Relaxed structures: YNi4Sn6

Films of YNi4Sn6 with (001) faces were cut to different thicknesses. Each has the bulk's composition, and bare surfaces. Indices refer to the conventional cell of the ordered crystal (I-42m). The in-plane lattice was held at the bulk's, and all atoms relaxed.

YNi4Sn6 (I-42m), relaxed in r2SCAN+rVV10:
{"group": "I-42m", "cell": {"a": 6.727, "c": 9.297}, "sites": [["Ni", "8i", 0.1747, 0.1747, 0.4278], ["Sn", "4c", 0, 0.5, 0], ["Sn", "8i", 0.1745, 0.1745, 0.7075], ["Y", "2a", 0, 0, 0]]}

The (001) surface of YNi4Sn6 (I-42m), 4.6 Å film, relaxed in r2SCAN:
11
Lattice="6.7631 0 0 0 6.7631 0 0 0 16.908" pbc="T T F"
Sn 5.669 1.094 6.431
Sn 1.094 5.669 6.431
Ni 1.157 1.157 7.888
Ni 5.606 5.606 7.888
Sn 3.382 0 8.454
Sn 0 3.382 8.454
Y 3.382 3.382 8.454
Ni 5.606 1.157 9.02
Ni 1.157 5.606 9.02
Sn 1.094 1.094 10.477
Sn 5.669 5.669 10.477

The (001) surface of YNi4Sn6 (I-42m), 4.6 Å film, relaxed in PBEsol:
11
Lattice="6.7049 0 0 0 6.7049 0 0 0 16.908" pbc="T T F"
Sn 5.601 1.104 6.444
Sn 1.104 5.601 6.444
Ni 1.145 1.145 7.872
Ni 5.56 5.56 7.872
Sn 3.352 0 8.454
Sn 0 3.352 8.454
Y 3.352 3.352 8.454
Ni 5.56 1.145 9.036
Ni 1.145 5.56 9.036
Sn 1.104 1.104 10.464
Sn 5.601 5.601 10.464

The (001) surface of YNi4Sn6 (I-42m), 4.6 Å film, relaxed in r2SCAN+rVV10:
11
Lattice="6.7264 0 0 0 6.7264 0 0 0 16.908" pbc="T T F"
Sn 5.626 1.1 6.435
Sn 1.1 5.626 6.435
Ni 1.146 1.146 7.879
Ni 5.581 5.581 7.879
Sn 3.363 0 8.454
Sn 0 3.363 8.454
Y 3.363 3.363 8.454
Ni 5.581 1.146 9.029
Ni 1.146 5.581 9.029
Sn 1.1 1.1 10.473
Sn 5.626 5.626 10.473

The (001) surface of YNi4Sn6 (I-42m), 9.3 Å film, relaxed in r2SCAN:
22
Lattice="6.7631 0 0 0 6.7631 0 0 0 21.5556" pbc="T T F"
Sn 5.659 1.104 6.318
Sn 1.104 5.659 6.318
Ni 1.008 1.008 7.94
Ni 5.755 5.755 7.94
Sn 3.382 0 8.137
Sn 0 3.382 8.137
Y 3.382 3.382 8.168
Ni 5.502 1.262 9.133
Ni 1.262 5.502 9.133
Sn 1.103 1.103 10.429
Sn 5.66 5.66 10.429
Sn 4.484 2.279 11.127
Sn 2.279 4.484 11.127
Ni 2.12 2.12 12.423
Ni 4.643 4.643 12.423
Y 0 0 13.388
Sn 3.382 0 13.418
Sn 0 3.382 13.418
Ni 4.39 2.373 13.616
Ni 2.373 4.39 13.616
Sn 2.277 2.277 15.237
Sn 4.486 4.486 15.237

The (001) surface of YNi4Sn6 (I-42m), 9.3 Å film, relaxed in PBEsol:
22
Lattice="6.7049 0 0 0 6.7049 0 0 0 21.5556" pbc="T T F"
Sn 5.601 1.104 6.334
Sn 1.104 5.601 6.334
Ni 1.01 1.01 7.933
Ni 5.695 5.695 7.933
Sn 3.352 0 8.16
Sn 0 3.352 8.16
Y 3.352 3.352 8.237
Ni 5.471 1.233 9.132
Ni 1.233 5.471 9.132
Sn 1.122 1.122 10.42
Sn 5.583 5.583 10.42
Sn 4.475 2.23 11.136
Sn 2.23 4.475 11.136
Ni 2.119 2.119 12.423
Ni 4.586 4.586 12.423
Y 0 0 13.319
Sn 3.352 0 13.395
Sn 0 3.352 13.395
Ni 4.362 2.343 13.623
Ni 2.343 4.362 13.623
Sn 2.249 2.249 15.222
Sn 4.456 4.456 15.222

The (001) surface of YNi4Sn6 (I-42m), 9.3 Å film, relaxed in r2SCAN+rVV10:
22
Lattice="6.7264 0 0 0 6.7264 0 0 0 21.5556" pbc="T T F"
Sn 5.619 1.107 6.327
Sn 1.107 5.619 6.327
Ni 1 1 7.943
Ni 5.727 5.727 7.943
Sn 3.363 0 8.154
Sn 0 3.363 8.154
Y 3.363 3.363 8.151
Ni 5.475 1.252 9.139
Ni 1.252 5.475 9.139
Sn 1.099 1.099 10.43
Sn 5.628 5.628 10.43
Sn 4.462 2.264 11.125
Sn 2.264 4.462 11.125
Ni 2.111 2.111 12.417
Ni 4.615 4.615 12.417
Y 0 0 13.404
Sn 3.363 0 13.402
Sn 0 3.363 13.402
Ni 4.363 2.363 13.613
Ni 2.363 4.363 13.613
Sn 2.256 2.256 15.229
Sn 4.47 4.47 15.229

The (001) surface of YNi4Sn6 (I-42m), 13.9 Å film, relaxed in r2SCAN:
33
Lattice="6.7631 0 0 0 6.7631 0 0 0 26.2032" pbc="T T F"
Sn 5.663 1.1 6.314
Sn 1.1 5.663 6.314
Ni 1.031 1.031 7.925
Ni 5.732 5.732 7.925
Sn 3.382 0 8.073
Sn 0 3.382 8.073
Y 3.382 3.382 8.112
Ni 5.523 1.24 9.138
Ni 1.24 5.523 9.138
Sn 1.158 1.158 10.38
Sn 5.605 5.605 10.38
Sn 4.46 2.303 11.077
Sn 2.303 4.46 11.077
Ni 2.175 2.175 12.479
Ni 4.588 4.588 12.479
Y 0 0 13.102
Sn 3.382 0 13.102
Sn 0 3.382 13.102
Ni 4.588 2.175 13.724
Ni 2.175 4.588 13.724
Sn 2.303 2.303 15.126
Sn 4.46 4.46 15.126
Sn 5.605 1.158 15.823
Sn 1.158 5.605 15.823
Ni 1.24 1.24 17.066
Ni 5.523 5.523 17.066
Sn 3.382 0 18.13
Sn 0 3.382 18.13
Y 3.382 3.382 18.092
Ni 5.732 1.031 18.278
Ni 1.031 5.732 18.278
Sn 1.1 1.1 19.889
Sn 5.663 5.663 19.889

The (001) surface of YNi4Sn6 (I-42m), 13.9 Å film, relaxed in PBEsol:
33
Lattice="6.7049 0 0 0 6.7049 0 0 0 26.2032" pbc="T T F"
Sn 5.607 1.098 6.334
Sn 1.098 5.607 6.334
Ni 1.026 1.026 7.935
Ni 5.679 5.679 7.935
Sn 3.352 0 8.113
Sn 0 3.352 8.113
Y 3.352 3.352 8.148
Ni 5.489 1.216 9.14
Ni 1.216 5.489 9.14
Sn 1.168 1.168 10.398
Sn 5.537 5.537 10.398
Sn 4.441 2.264 11.076
Sn 2.264 4.441 11.076
Ni 2.18 2.18 12.488
Ni 4.525 4.525 12.488
Y 0 0 13.102
Sn 3.352 0 13.102
Sn 0 3.352 13.102
Ni 4.525 2.18 13.715
Ni 2.18 4.525 13.715
Sn 2.264 2.264 15.127
Sn 4.441 4.441 15.127
Sn 5.537 1.168 15.805
Sn 1.168 5.537 15.805
Ni 1.216 1.216 17.063
Ni 5.489 5.489 17.063
Sn 3.352 0 18.09
Sn 0 3.352 18.09
Y 3.352 3.352 18.055
Ni 5.679 1.026 18.268
Ni 1.026 5.679 18.268
Sn 1.098 1.098 19.869
Sn 5.607 5.607 19.869

The (001) surface of YNi4Sn6 (I-42m), 13.9 Å film, relaxed in r2SCAN+rVV10:
33
Lattice="6.7264 0 0 0 6.7264 0 0 0 26.2032" pbc="T T F"
Sn 5.626 1.1 6.331
Sn 1.1 5.626 6.331
Ni 1.025 1.025 7.936
Ni 5.701 5.701 7.936
Sn 3.363 0 8.098
Sn 0 3.363 8.098
Y 3.363 3.363 8.113
Ni 5.498 1.228 9.152
Ni 1.228 5.498 9.152
Sn 1.158 1.158 10.389
Sn 5.568 5.568 10.389
Sn 4.441 2.286 11.082
Sn 2.286 4.441 11.082
Ni 2.169 2.169 12.48
Ni 4.557 4.557 12.48
Y 0 0 13.102
Sn 3.363 0 13.102
Sn 0 3.363 13.102
Ni 4.557 2.169 13.723
Ni 2.169 4.557 13.723
Sn 2.286 2.286 15.122
Sn 4.441 4.441 15.122
Sn 5.568 1.158 15.814
Sn 1.158 5.568 15.814
Ni 1.228 1.228 17.051
Ni 5.498 5.498 17.051
Sn 3.363 0 18.106
Sn 0 3.363 18.106
Y 3.363 3.363 18.09
Ni 5.701 1.025 18.268
Ni 1.025 5.701 18.268
Sn 1.1 1.1 19.873
Sn 5.626 5.626 19.873
